Relaxed structures from a DFT study of these cases:
- the reaction [C5H4N]* + Hf(NMe2)4 → NMe2* + [C5H4N]Hf(NMe2)3* (Hf(NMe2)4 = tetrakis(dimethylamido)hafnium) at a full inhibitor layer of pyridine (bound by pyridine → C5H4N* + ½ H2; 4.7 per nm²), less one molecule per cell, on bare W(110)
- tetrakis(dimethylamido)hafnium adsorbed on a full inhibitor layer of pyridine (bound by pyridine → C5H4N* + ½ H2; 4.7 per nm²), less one molecule per cell, on bare W(110)
- the reaction Hf(NMe2)4 → C8H23HfN4* + H* (by C-H scission; Hf(NMe2)4 = tetrakis(dimethylamido)hafnium) at a full inhibitor layer of pyridine (bound by pyridine → C5H4N* + ½ H2; 4.7 per nm²), less one molecule per cell, on bare W(110)
- the reaction Hf(NMe2)4 → Hf(NMe2)3* + NMe2* (Hf(NMe2)4 = tetrakis(dimethylamido)hafnium) at a full inhibitor layer of pyridine (bound by pyridine → C5H4N* + ½ H2; 4.7 per nm²), less one molecule per cell, on bare W(110)
- the reaction Hf(NMe2)4 → Hf(NMe2)3* + NMe2* (Hf(NMe2)4 = tetrakis(dimethylamido)hafnium) at a full inhibitor layer of pyridine (bound by pyridine → C5H4N* + ½ H2; 4.7 per nm²) on bare W(110)
- the reaction Hf(NMe2)4 → C8H23HfN4* + H* (by C-H scission; Hf(NMe2)4 = tetrakis(dimethylamido)hafnium) at a full inhibitor layer of pyridine (bound by pyridine → C5H4N* + ½ H2; 4.7 per nm²) on bare W(110)
- tetrakis(dimethylamido)hafnium adsorbed on a full inhibitor layer of pyridine (bound by pyridine → C5H4N* + ½ H2; 4.7 per nm²) on bare W(110)
- the reaction [C5H4N]* + Hf(NMe2)4 → NMe2* + [C5H4N]Hf(NMe2)3* (Hf(NMe2)4 = tetrakis(dimethylamido)hafnium) at a full inhibitor layer of pyridine (bound by pyridine → C5H4N* + ½ H2; 4.7 per nm²) on bare W(110)

They can include metastable forms and reference structures, such as a clean host or a free molecule. Learned potentials proposed many of the starting structures, and made any amorphous part.

A slab (C35H28N7W84), relaxed in r2SCAN+rVV10 with the first 42 atoms held:
154
Lattice="12.9382 0 0 -5.9863 11.47 0 0 0 25" pbc="T T F"
W 3.862 0.273 6
W 11.586 0.819 6
W 6.373 1.365 6
W 1.159 1.912 6
W 8.883 2.458 6
W 3.669 3.004 6
W -1.545 3.55 6
W 6.179 4.096 6
W 0.965 4.643 6
W 8.69 5.189 6
W 3.476 5.735 6
W -1.738 6.281 6
W 5.986 6.827 6
W 0.772 7.374 6
W 8.497 7.92 6
W 3.283 8.466 6
W -1.931 9.012 6
W 5.793 9.558 6
W 0.579 10.104 6
W -4.635 10.651 6
W 3.09 11.197 6
W 0 0 8.235
W 7.724 0.546 8.235
W 2.51 1.092 8.235
W 10.235 1.639 8.235
W 5.021 2.185 8.235
W -0.193 2.731 8.235
W 7.531 3.277 8.235
W 2.317 3.823 8.235
W 10.042 4.37 8.235
W 4.828 4.916 8.235
W -0.386 5.462 8.235
W 7.338 6.008 8.235
W 2.124 6.554 8.235
W -3.09 7.101 8.235
W 4.635 7.647 8.235
W -0.579 8.193 8.235
W 7.145 8.739 8.235
W 1.931 9.285 8.235
W -3.283 9.832 8.235
W 4.441 10.378 8.235
W -0.772 10.924 8.235
W 8.717 5.175 10.431
W 8.479 7.915 10.449
W -1.912 9.004 10.447
W 0.564 10.124 10.441
W -4.616 10.63 10.443
W 3.854 0.278 10.472
W 11.568 0.809 10.475
W 6.362 1.373 10.464
W 1.147 1.895 10.479
W 8.869 2.467 10.462
W 3.656 3.03 10.465
W -1.54 3.544 10.475
W 6.187 4.113 10.489
W 0.973 4.654 10.472
W -1.728 6.268 10.467
W 5.976 6.821 10.482
W 0.768 7.38 10.477
W 3.28 8.468 10.502
W 5.785 9.548 10.527
W 3.105 11.2 10.473
W 3.484 5.755 10.557
W 7.694 0.55 12.616
W 10.239 1.673 12.647
W 4.976 2.206 12.622
W -0.215 2.712 12.649
W 7.547 3.267 12.639
W 2.24 3.761 12.638
W 7.37 6.03 12.602
W -3.116 7.138 12.615
W -0.592 8.186 12.635
W 1.874 9.279 12.617
W -3.237 9.834 12.625
W 2.529 1.097 12.663
W 10.015 4.347 12.655
W -0.411 5.471 12.652
W 7.208 8.767 12.665
W -0.753 10.88 12.657
W 6.947 11.442 12.68
W 4.796 4.942 12.816
W 2.137 6.545 12.769
W 4.399 10.394 12.788
W 4.698 7.657 12.861
C 6.407 1.804 14.201
C -1.666 6.877 14.236
N 6.282 0.366 14.337
C 12.012 1.034 14.278
N -1.923 5.445 14.292
C 2.655 8.287 14.338
C -4.888 10.113 14.261
N -3.922 11.177 14.303
N 10.693 0.457 14.385
N 3.94 8.974 14.442
C 3.469 4.351 14.451
N 2.307 5.142 14.464
C 6.675 6.063 14.58
N 5.338 6.431 14.662
H 7.04 3.581 15.28
C -0.395 1.688 15.438
H 0.635 2.026 15.408
C 6.901 2.506 15.354
H 0.519 5.623 15.426
H 8.959 0.264 15.519
C 9.955 0.686 15.527
H 3.397 0.821 15.456
H 10.726 3.76 15.478
C -2.006 4.822 15.527
C 1.43 5.052 15.526
C -1.547 7.552 15.499
H 0.941 7.676 15.482
H 7.163 8.539 15.461
H -1.444 8.632 15.469
C 7.842 9.387 15.484
C -3.291 11.467 15.511
H 4.602 2.927 15.595
C 3.71 3.539 15.596
C 1.92 8.129 15.555
H 0.232 10.198 15.613
C 0.427 11.263 15.584
H 8.43 5.56 15.709
C 4.403 9.321 15.7
H 5.384 9.777 15.717
C 7.379 5.81 15.785
C 4.72 6.436 15.882
H 3.663 6.642 15.881
C 10.466 1.338 16.613
C 11.799 1.819 16.583
C 7.05 1.894 16.567
C -4.453 9.698 16.643
C 6.751 0.51 16.692
C 2.891 3.562 16.697
C 1.711 4.334 16.65
C -1.877 5.492 16.701
C -1.646 6.898 16.693
C -3.537 10.785 16.655
C 2.368 8.595 16.761
C 3.657 9.187 16.828
C 6.759 5.896 17.007
C 5.386 6.187 17.051
H 7.358 2.474 17.43
H 9.845 1.451 17.491
H -0.706 2.286 17.461
H 1.006 4.351 17.472
H -4.625 9.108 17.536
H 6.815 0.003 17.647
H 3.133 2.974 17.574
H -1.975 4.942 17.629
H -1.598 7.451 17.624
H 1.747 8.512 17.646
H -3.007 11.067 17.556
H 4.07 9.539 17.765
H 7.318 5.728 17.922
H 4.838 6.233 17.983

A slab (C35H28N7W84), relaxed in r2SCAN+rVV10 with the first 42 atoms held:
154
Lattice="12.9382 0 0 -5.9863 11.47 0 0 0 25" pbc="T T F"
W 3.862 0.273 6
W 11.586 0.819 6
W 6.373 1.365 6
W 1.159 1.912 6
W 8.883 2.458 6
W 3.669 3.004 6
W -1.545 3.55 6
W 6.179 4.096 6
W 0.965 4.643 6
W 8.69 5.189 6
W 3.476 5.735 6
W -1.738 6.281 6
W 5.986 6.827 6
W 0.772 7.374 6
W 8.497 7.92 6
W 3.283 8.466 6
W -1.931 9.012 6
W 5.793 9.558 6
W 0.579 10.104 6
W -4.635 10.651 6
W 3.09 11.197 6
W 0 0 8.235
W 7.724 0.546 8.235
W 2.51 1.092 8.235
W 10.235 1.639 8.235
W 5.021 2.185 8.235
W -0.193 2.731 8.235
W 7.531 3.277 8.235
W 2.317 3.823 8.235
W 10.042 4.37 8.235
W 4.828 4.916 8.235
W -0.386 5.462 8.235
W 7.338 6.008 8.235
W 2.124 6.554 8.235
W -3.09 7.101 8.235
W 4.635 7.647 8.235
W -0.579 8.193 8.235
W 7.145 8.739 8.235
W 1.931 9.285 8.235
W -3.283 9.832 8.235
W 4.441 10.378 8.235
W -0.772 10.924 8.235
W 3.704 2.996 10.415
W 0.97 4.61 10.442
W 3.275 8.483 10.448
W 3.862 0.262 10.479
W 11.577 0.82 10.496
W 6.378 1.355 10.483
W 1.166 1.902 10.473
W 8.871 2.465 10.459
W -1.544 3.553 10.518
W 6.182 4.103 10.493
W 8.701 5.19 10.466
W 3.48 5.74 10.478
W -1.747 6.283 10.465
W 5.998 6.844 10.488
W 0.776 7.361 10.493
W 8.493 7.935 10.472
W -1.911 9 10.462
W 5.797 9.562 10.453
W 0.566 10.107 10.47
W -4.64 10.63 10.46
W 3.093 11.194 10.481
W 2.504 1.104 12.583
W 2.404 3.79 12.61
W 2.103 6.542 12.64
W -3.109 7.121 12.613
W 4.639 7.684 12.624
W -0.798 10.918 12.643
W 12.906 0.014 12.671
W 7.798 0.541 12.663
W 10.249 1.659 12.731
W 4.997 2.221 12.675
W 7.534 3.254 12.658
W 9.943 4.382 12.681
W 4.844 4.886 12.673
W -0.324 5.46 12.665
W 7.275 6.01 12.695
W -0.589 8.23 12.665
W 7.156 8.731 12.732
W 1.894 9.244 12.69
W -3.288 9.882 12.736
W 4.46 10.369 12.687
W -0.16 2.713 12.75
N 5.895 0.785 14.241
C 6.849 1.868 14.248
C 1.408 4.728 14.25
C -1.401 6.597 14.171
N -2.61 5.819 14.33
N 0.106 4.137 14.37
C -0.461 1.173 14.518
C 5.941 5.938 14.502
N 4.899 6.876 14.558
N 11.114 1.441 14.683
C 2.498 9.858 14.671
N 3.852 10.134 14.739
N 7.715 8.943 14.828
C -4.045 9.648 14.76
H 0.034 7.827 15.218
C -0.963 7.399 15.279
C 1.982 5.243 15.448
H 3.017 5.524 15.399
H -1.137 10.862 15.357
C 5.467 0.274 15.458
H 1.425 1.069 15.519
C 7.314 2.28 15.54
H 8.12 3.006 15.534
C 9.631 5.955 15.517
H -1.533 3.748 15.587
C -0.546 4.183 15.584
H 8.745 5.34 15.584
C 0.357 1.182 15.663
H 6.929 4.457 15.672
C 6.214 5.258 15.706
C 4.261 7.151 15.724
H 3.425 7.831 15.651
C 10.599 1.552 15.926
H 0.744 9.575 15.867
C 1.808 9.762 15.89
C 4.492 10.231 15.907
H 5.554 10.426 15.853
H 9.529 1.687 15.986
H 6.245 8.062 15.954
C 7.154 8.628 15.997
C -3.55 10.145 15.982
H -2.711 10.82 15.97
C -1.708 7.514 16.421
C -2.904 6.764 16.536
C 1.323 5.247 16.643
C 5.849 0.764 16.66
C 6.814 1.803 16.713
C 0.008 4.718 16.699
C -0.177 1.296 16.936
C 5.625 5.592 16.912
C 4.631 6.575 16.918
C 11.383 1.468 17.061
C 2.467 9.86 17.111
C 3.838 10.082 17.123
C 7.671 9.034 17.215
C -4.141 9.845 17.198
H -1.355 8.114 17.252
H -3.506 6.804 17.434
H 1.818 5.603 17.54
H 5.469 0.298 17.561
H -0.559 4.707 17.621
H 7.193 2.159 17.664
H 0.463 1.256 17.809
H 5.909 5.076 17.822
H 4.12 6.872 17.826
H 10.906 1.543 18.031
H 1.916 9.752 18.04
H 4.405 10.154 18.042
H 7.173 8.741 18.131
H -3.723 10.24 18.119

A slab (C43H52HfN11W84), relaxed in r2SCAN+rVV10 with the first 42 atoms held:
191
Lattice="12.9382 0 0 -5.9863 11.47 0 0 0 32.5" pbc="T T F"
W 3.862 0.273 6
W 11.586 0.819 6
W 6.373 1.365 6
W 1.159 1.912 6
W 8.883 2.458 6
W 3.669 3.004 6
W -1.545 3.55 6
W 6.179 4.096 6
W 0.965 4.643 6
W 8.69 5.189 6
W 3.476 5.735 6
W -1.738 6.281 6
W 5.986 6.827 6
W 0.772 7.374 6
W 8.497 7.92 6
W 3.283 8.466 6
W -1.931 9.012 6
W 5.793 9.558 6
W 0.579 10.104 6
W -4.635 10.651 6
W 3.09 11.197 6
W 0 0 8.235
W 7.724 0.546 8.235
W 2.51 1.092 8.235
W 10.235 1.639 8.235
W 5.021 2.185 8.235
W -0.193 2.731 8.235
W 7.531 3.277 8.235
W 2.317 3.823 8.235
W 10.042 4.37 8.235
W 4.828 4.916 8.235
W -0.386 5.462 8.235
W 7.338 6.008 8.235
W 2.124 6.554 8.235
W -3.09 7.101 8.235
W 4.635 7.647 8.235
W -0.579 8.193 8.235
W 7.145 8.739 8.235
W 1.931 9.285 8.235
W -3.283 9.832 8.235
W 4.441 10.378 8.235
W -0.772 10.924 8.235
W 3.701 2.992 10.44
W -1.914 8.998 10.45
W -4.637 10.63 10.446
W 3.874 0.272 10.477
W 11.577 0.819 10.496
W 6.396 1.354 10.464
W 1.158 1.912 10.493
W 8.87 2.472 10.452
W -1.537 3.545 10.525
W 6.183 4.098 10.495
W 0.965 4.612 10.455
W 8.708 5.189 10.451
W 3.47 5.727 10.487
W -1.74 6.282 10.464
W 5.996 6.852 10.475
W 0.778 7.366 10.485
W 8.489 7.935 10.472
W 3.271 8.481 10.456
W 5.797 9.561 10.464
W 0.565 10.107 10.468
W 3.092 11.188 10.473
W 7.768 0.558 12.635
W 2.456 1.015 12.568
W 4.893 4.983 12.626
W -3.111 7.115 12.619
W 4.64 7.69 12.64
W -0.583 8.221 12.645
W -0.808 10.923 12.621
W 12.878 0.018 12.681
W 10.226 1.659 12.674
W 4.954 2.24 12.744
W 7.507 3.281 12.656
W 2.466 3.76 12.69
W 9.943 4.396 12.673
W -0.345 5.447 12.655
W 7.297 6.045 12.697
W 2.105 6.538 12.677
W 7.151 8.75 12.742
W 1.891 9.232 12.707
W -3.264 9.853 12.717
W 4.425 10.392 12.707
W -0.188 2.721 12.822
C -1.41 6.641 14.135
N 6.024 0.719 14.211
C 6.813 1.931 14.247
C 1.493 4.843 14.241
N -2.565 5.794 14.334
N 3.611 2.782 14.385
N 0.205 4.203 14.413
H 2.536 0.887 14.627
C 12.4 1.006 14.566
N 11.148 1.634 14.59
C 6.184 6.201 14.578
N 5.059 7.032 14.629
C 2.478 9.754 14.724
N 7.749 9.095 14.824
C -3.913 9.601 14.764
N 3.791 10.178 14.772
H 4.541 4.607 14.893
H 3.004 6.019 15.09
H -0.055 8.002 15.094
C 2.906 1.783 15.182
C 2 5.667 15.236
C -1.015 7.503 15.207
H -0.799 10.627 15.275
C 5.717 0.091 15.411
C 4.191 3.689 15.366
C 7.259 2.329 15.551
H 7.891 3.205 15.572
C -0.401 4.377 15.645
C 9.793 5.816 15.586
H 2.044 2.238 15.677
H 9.589 2.423 15.68
H 9.082 5.024 15.748
H 3.529 7.885 15.72
H 1.042 0.311 15.843
C 0.093 0.823 15.824
C 10.563 1.972 15.772
H -1.346 3.876 15.771
H 7.389 4.948 15.807
C 6.581 5.651 15.818
C 4.412 7.269 15.797
H 3.568 1.346 15.94
H 5.041 3.235 15.875
H 6.136 8.517 15.947
C 4.422 10.373 15.928
H 5.455 10.665 15.855
C 7.136 8.9 15.992
H 0.807 9.261 15.98
C 1.835 9.584 15.961
C -3.317 9.944 15.99
H -2.338 10.391 15.987
H 3.444 3.984 16.11
C -1.726 7.588 16.372
C 1.377 5.87 16.52
C 6.107 0.539 16.625
C 0.074 5.2 16.614
C -2.809 6.693 16.569
C 6.929 1.694 16.708
H 1.446 6.888 16.924
C -0.519 1.141 17.016
C 11.141 1.716 16.986
C 5.963 5.94 17.016
C 4.828 6.758 17.006
H -1.393 8.234 17.178
C 7.716 9.196 17.216
C -3.952 9.746 17.209
C 2.479 9.814 17.171
C 3.806 10.211 17.161
H -0.612 5.435 17.421
H -3.331 6.645 17.517
H -0.147 11.439 17.507
H 7.299 2.046 17.664
H 10.596 1.944 17.892
H 4.525 2.325 17.871
H 6.338 5.518 17.942
H 4.269 6.993 17.904
H -0.041 0.897 17.957
H 7.162 9.006 18.127
H 1.945 9.682 18.106
H -3.451 10.009 18.136
H 4.369 10.39 18.068
H 4.472 4.056 18.203
H -1.847 4.298 18.397
H 2.49 0.931 18.486
Hf 1.555 4.645 18.499
C 4.161 3.078 18.581
N 2.725 3.013 18.751
C 2.321 1.713 19.241
H 0.844 7.315 19.209
C -1.556 4.211 19.444
H 1.261 1.714 19.498
H 4.68 2.904 19.538
N -0.12 4.187 19.6
N 2.44 6.026 19.702
H 2.333 8.139 19.685
H 10.927 3.288 19.834
C 1.705 7.258 19.888
H -2.016 5.046 19.999
H 2.89 1.433 20.141
H 4.295 6.752 20.405
H 4.09 4.992 20.471
C 3.57 5.943 20.592
H 1.317 7.356 20.914
C 0.21 3.951 20.999
H 1.293 3.918 21.15
H -0.202 2.992 21.349
H 3.265 6.028 21.648
H -0.193 4.738 21.655

A slab (C43H52HfN11W84), relaxed in r2SCAN+rVV10 with the first 42 atoms held:
191
Lattice="12.9382 0 0 -5.9863 11.47 0 0 0 32.5" pbc="T T F"
W 3.862 0.273 6
W 11.586 0.819 6
W 6.373 1.365 6
W 1.159 1.912 6
W 8.883 2.458 6
W 3.669 3.004 6
W -1.545 3.55 6
W 6.179 4.096 6
W 0.965 4.643 6
W 8.69 5.189 6
W 3.476 5.735 6
W -1.738 6.281 6
W 5.986 6.827 6
W 0.772 7.374 6
W 8.497 7.92 6
W 3.283 8.466 6
W -1.931 9.012 6
W 5.793 9.558 6
W 0.579 10.104 6
W -4.635 10.651 6
W 3.09 11.197 6
W 0 0 8.235
W 7.724 0.546 8.235
W 2.51 1.092 8.235
W 10.235 1.639 8.235
W 5.021 2.185 8.235
W -0.193 2.731 8.235
W 7.531 3.277 8.235
W 2.317 3.823 8.235
W 10.042 4.37 8.235
W 4.828 4.916 8.235
W -0.386 5.462 8.235
W 7.338 6.008 8.235
W 2.124 6.554 8.235
W -3.09 7.101 8.235
W 4.635 7.647 8.235
W -0.579 8.193 8.235
W 7.145 8.739 8.235
W 1.931 9.285 8.235
W -3.283 9.832 8.235
W 4.441 10.378 8.235
W -0.772 10.924 8.235
W 3.701 2.992 10.439
W -4.637 10.63 10.446
W 3.874 0.272 10.477
W 11.577 0.82 10.496
W 6.396 1.354 10.464
W 1.158 1.912 10.493
W 8.871 2.472 10.453
W -1.537 3.546 10.525
W 6.183 4.098 10.495
W 0.966 4.612 10.455
W 8.708 5.189 10.452
W 3.47 5.727 10.488
W -1.74 6.282 10.464
W 5.996 6.852 10.475
W 0.778 7.366 10.485
W 8.489 7.936 10.472
W 3.271 8.481 10.456
W -1.914 8.997 10.451
W 5.797 9.562 10.463
W 0.565 10.106 10.468
W 3.092 11.188 10.473
W 7.768 0.558 12.635
W 2.456 1.015 12.567
W 4.894 4.983 12.627
W -3.112 7.115 12.618
W 4.639 7.691 12.641
W -0.582 8.222 12.647
W -0.807 10.923 12.62
W 12.878 0.019 12.681
W 10.226 1.659 12.674
W 4.954 2.24 12.744
W 7.508 3.281 12.657
W 2.467 3.76 12.688
W 9.942 4.397 12.675
W -0.346 5.446 12.655
W 7.297 6.046 12.696
W 2.104 6.538 12.678
W 7.15 8.751 12.74
W 1.893 9.233 12.707
W -3.264 9.853 12.717
W 4.426 10.392 12.708
W -0.189 2.722 12.822
C -1.408 6.639 14.134
N 6.022 0.725 14.208
C 6.818 1.932 14.249
C 1.494 4.843 14.241
N -2.567 5.799 14.339
N 3.609 2.779 14.384
N 0.207 4.205 14.414
H 2.532 0.884 14.623
C 12.402 1.005 14.566
N 11.151 1.637 14.589
C 6.176 6.198 14.571
N 5.055 7.034 14.63
C 2.478 9.755 14.724
N 7.747 9.097 14.822
C -3.913 9.6 14.763
N 3.791 10.18 14.773
H 4.542 4.6 14.896
H 3.009 6.017 15.086
H -0.044 8.001 15.079
C 2.9 1.78 15.177
C 2.005 5.666 15.235
C -1.007 7.508 15.197
H -0.813 10.634 15.265
C 5.708 0.095 15.406
C 4.189 3.682 15.368
C 7.264 2.322 15.556
H 7.902 3.194 15.582
C -0.399 4.384 15.645
C 9.793 5.832 15.592
H 2.037 2.237 15.668
H 9.595 2.433 15.676
H 3.533 7.885 15.733
H 1.042 0.31 15.846
C 0.094 0.824 15.825
C 10.567 1.979 15.77
H -1.348 3.89 15.769
H 7.38 4.931 15.783
H 9.074 5.049 15.761
C 6.578 5.641 15.806
C 4.415 7.267 15.803
H 3.558 1.344 15.939
H 5.037 3.226 15.879
H 6.132 8.522 15.943
C 4.42 10.38 15.93
H 5.453 10.671 15.858
C 7.132 8.904 15.989
H 0.804 9.268 15.976
C 1.833 9.59 15.959
C -3.318 9.942 15.99
H -2.339 10.387 15.989
H 3.44 3.978 16.111
C -1.712 7.601 16.365
C 1.386 5.868 16.521
C 6.098 0.537 16.622
C 0.079 5.204 16.614
C -2.798 6.711 16.571
C 6.926 1.687 16.71
H 1.456 6.887 16.923
C -0.516 1.148 17.017
C 11.145 1.727 16.985
C 5.969 5.929 17.009
C 4.838 6.751 17.007
H -1.375 8.25 17.167
C 7.71 9.201 17.214
C -3.956 9.746 17.208
C 2.473 9.826 17.17
C 3.801 10.221 17.161
H -0.608 5.443 17.419
H -3.318 6.67 17.52
H -0.162 11.436 17.501
H 7.295 2.035 17.668
H 10.602 1.962 17.89
H 4.494 2.275 17.868
H 6.348 5.5 17.931
H 4.284 6.983 17.909
H -0.038 0.908 17.958
H 7.154 9.014 18.124
H 1.936 9.7 18.104
H -3.456 10.009 18.136
H 4.361 10.407 18.069
H 4.476 4.01 18.188
H -1.839 4.322 18.405
H 2.453 0.917 18.539
Hf 1.564 4.645 18.501
C 4.151 3.041 18.576
N 2.716 3.001 18.761
H 0.923 7.345 19.203
C 2.298 1.716 19.279
H 1.24 1.736 19.542
H 4.677 2.865 19.529
C -1.547 4.241 19.453
N -0.111 4.211 19.61
H 2.449 8.125 19.635
N 2.48 6.011 19.698
H 10.931 3.322 19.849
C 1.794 7.272 19.868
H -2.004 5.081 20.003
H 2.87 1.447 20.18
H 4.362 6.677 20.393
H 4.092 4.927 20.481
C 3.607 5.898 20.59
H 1.428 7.406 20.898
C 0.216 3.976 21.01
H 1.298 3.934 21.162
H -0.205 3.022 21.363
H 3.305 6.008 21.644
H -0.18 4.769 21.663

A slab (C38H48HfN10W84), relaxed in r2SCAN+rVV10 with the first 42 atoms held:
181
Lattice="12.9382 0 0 -5.9863 11.47 0 0 0 30" pbc="T T F"
W 3.862 0.273 6
W 11.586 0.819 6
W 6.373 1.365 6
W 1.159 1.912 6
W 8.883 2.458 6
W 3.669 3.004 6
W -1.545 3.55 6
W 6.179 4.096 6
W 0.965 4.643 6
W 8.69 5.189 6
W 3.476 5.735 6
W -1.738 6.281 6
W 5.986 6.827 6
W 0.772 7.374 6
W 8.497 7.92 6
W 3.283 8.466 6
W -1.931 9.012 6
W 5.793 9.558 6
W 0.579 10.104 6
W -4.635 10.651 6
W 3.09 11.197 6
W 0 0 8.235
W 7.724 0.546 8.235
W 2.51 1.092 8.235
W 10.235 1.639 8.235
W 5.021 2.185 8.235
W -0.193 2.731 8.235
W 7.531 3.277 8.235
W 2.317 3.823 8.235
W 10.042 4.37 8.235
W 4.828 4.916 8.235
W -0.386 5.462 8.235
W 7.338 6.008 8.235
W 2.124 6.554 8.235
W -3.09 7.101 8.235
W 4.635 7.647 8.235
W -0.579 8.193 8.235
W 7.145 8.739 8.235
W 1.931 9.285 8.235
W -3.283 9.832 8.235
W 4.441 10.378 8.235
W -0.772 10.924 8.235
W 3.664 3.03 10.45
W 0.974 4.629 10.446
W 3.122 11.173 10.432
W 3.868 0.288 10.495
W 11.586 0.804 10.486
W 6.395 1.359 10.494
W 1.157 1.902 10.476
W 8.879 2.446 10.463
W -1.546 3.548 10.483
W 6.185 4.058 10.466
W 8.681 5.182 10.487
W 3.475 5.737 10.469
W -1.747 6.285 10.463
W 5.993 6.823 10.491
W 0.762 7.394 10.459
W 8.503 7.941 10.472
W 3.299 8.463 10.479
W -1.907 9.016 10.472
W 5.812 9.542 10.46
W 0.578 10.109 10.476
W -4.624 10.63 10.459
W 7.844 0.515 12.636
W 2.48 1.129 12.625
W 2.236 3.858 12.648
W -0.393 5.467 12.621
W 7.304 6.013 12.62
W 2.117 6.598 12.628
W -3.1 7.126 12.643
W 10.253 1.645 12.653
W 4.871 2.25 12.708
W -0.195 2.803 12.686
W 9.973 4.393 12.668
W 4.878 4.921 12.701
W 4.644 7.65 12.655
W -0.578 8.21 12.661
W 7.115 8.7 12.742
W 1.901 9.268 12.699
W -3.241 9.883 12.716
W 4.451 10.373 12.693
W -0.826 10.925 12.703
W 6.924 11.463 12.652
W 7.543 3.307 12.766
C 6.874 1.477 14.21
C 3.803 5.981 14.227
C -1.368 6.446 14.247
N 5.564 0.923 14.307
N 2.542 5.267 14.33
N -2.66 5.796 14.336
C -0.3 1.168 14.432
N 11.468 1.956 14.435
C 2.482 10.047 14.64
C -3.918 9.532 14.716
N 3.805 10.413 14.75
C 4.552 1.792 14.792
N 7.708 9.129 14.801
C 4.913 3.213 14.883
C 7.271 2.638 14.987
C 6.279 3.59 15.221
H 3.694 1.353 15.293
H 4.128 3.829 15.297
H 8.251 2.692 15.44
H 10.266 3.329 15.44
C 4.211 6.753 15.369
C -0.935 7.191 15.397
H 5.219 7.152 15.351
H 0.05 7.644 15.359
H 0.872 4.831 15.495
H 8.616 5.338 15.505
C 1.781 5.424 15.476
C 9.563 5.87 15.52
H 1.368 0.546 15.645
C 0.459 1.14 15.641
C 11.128 2.684 15.555
H 6.449 4.489 15.804
H 0.674 9.746 15.757
C 1.731 9.981 15.828
C -3.239 9.818 15.918
H -2.197 10.118 15.859
C 4.364 10.713 15.929
H 5.398 11.031 15.905
H 6.045 8.747 15.955
C 7.086 9.04 15.984
C 2.156 6.238 16.503
C 3.405 6.908 16.462
C -2.911 6.53 16.615
C -1.668 7.217 16.551
C -1.136 2.565 16.733
C 0.022 1.754 16.785
H 6.239 0.805 16.88
C -3.884 9.737 17.14
C 2.323 10.216 17.058
C 3.66 10.607 17.113
C 7.716 9.341 17.177
H 3.73 7.512 17.3
H 1.509 6.316 17.368
H -1.296 7.743 17.422
H 2.719 2.646 17.465
H 9.429 6.546 17.515
H -1.483 3.117 17.598
H 6.46 6.39 17.586
H 4.701 1.077 17.723
H 0.573 1.648 17.713
H 8.289 1.897 17.77
H 3.576 4.17 17.751
C 5.77 0.903 17.867
H 7.506 5.01 17.974
H 1.743 10.126 17.969
H 4.148 10.845 18.05
H 7.165 9.266 18.107
H -3.355 9.977 18.057
C 2.895 3.442 18.207
H 1.933 3.954 18.363
C 6.905 5.811 18.413
H -0.1 11.402 18.378
N 6.354 1.983 18.631
C 7.793 1.875 18.751
H 7.588 6.494 18.944
H 8.099 0.94 19.249
H 4.617 6.951 19.226
H 8.195 2.705 19.346
N 5.906 5.266 19.298
N 3.444 2.931 19.445
H 2.299 1.156 19.505
Hf 5.403 3.346 19.783
C 5.129 6.299 19.95
C 2.537 2.039 20.122
H 1.581 2.531 20.36
H 4.352 5.859 20.589
H 5.753 6.944 20.589
H 2.972 1.684 21.059
H 5.76 0.873 21.35
N 5.854 2.939 21.729
C 5.964 1.565 22.174
H 6.079 4.902 22.433
H 6.971 1.337 22.555
C 6.152 3.873 22.791
H 5.252 1.339 22.982
H 7.17 3.73 23.185
H 5.46 3.761 23.639
